Relaxed crystal structures

NbCo4Ga3 (Im-3m), relaxed in r2SCAN:
{"group": "Im-3m", "cell": {"a": 5.856}, "sites": [["Nb", "2a", 0, 0, 0], ["Ga", "6b", 0, 0.5, 0.5], ["Co", "8c", 0.25, 0.25, 0.25]]}

Nb6Fe7 (R-3m), relaxed in r2SCAN:
{"group": "R-3m", "cell": {"a": 4.924, "c": 26.894}, "sites": [["Nb", "6c", 0, 0, 0.1683], ["Nb", "6c", 0, 0, 0.3491], ["Nb", "6c", 0, 0, 0.4528], ["Fe", "3a", 0, 0, 0], ["Fe", "18h", 0.1673, 0.8327, 0.9252]]}

Zr4NbGa3 (I4/mcm), relaxed in r2SCAN:
{"group": "I4/mcm", "cell": {"a": 10.781, "c": 5.317}, "sites": [["Zr", "16k", 0.0811, 0.2212, 0], ["Nb", "4b", 0, 0.5, 0.25], ["Ga", "4a", 0, 0, 0.25], ["Ga", "8h", 0.1581, 0.6581, 0]]}
